Relaxed surfaces of Ge2Te3 (P-31m)

Miller indices refer to the conventional cell with roughly a = 7.1 Å, c = 7.5 Å. A slab's termination, or an adsorbate's site, needn't be the most stable one. Unless it was free, the lattice is the bulk crystal's, which may come from another functional.

A (0001) slab with H added as an adsorbate (4 Ge, 1 H and 6 Te atoms), relaxed in RPBE with the first 5 atoms held:
11
Lattice="7.0733 0 0 -3.5366 6.1257 0 0 0 18.6462" pbc="T T F"
Te 4.758 0 5.72
Te 1.158 2.005 5.72
Te -2.379 4.12 5.72
Ge 3.537 2.042 6.81
Ge 0 4.084 6.81
H -0.637 1.116 8.853
Ge 3.408 1.896 9.416
Ge 0.198 4.123 9.417
Te -1.073 1.859 10.3
Te 2.587 4.085 10.667
Te -1.281 5.938 10.669

A (0001) slab (4 Ge and 6 Te atoms), relaxed in RPBE with the first 5 atoms held:
10
Lattice="7.0733 0 0 -3.5366 6.1257 0 0 0 18.6462" pbc="T T F"
Te 4.758 0 5.72
Te 1.158 2.005 5.72
Te -2.379 4.12 5.72
Ge 3.537 2.042 6.81
Ge 0 4.084 6.81
Ge 3.528 2.043 9.339
Ge -0.009 4.082 9.336
Te 5.901 2.015 10.439
Te 2.363 4.11 10.439
Te -1.242 6.124 10.407
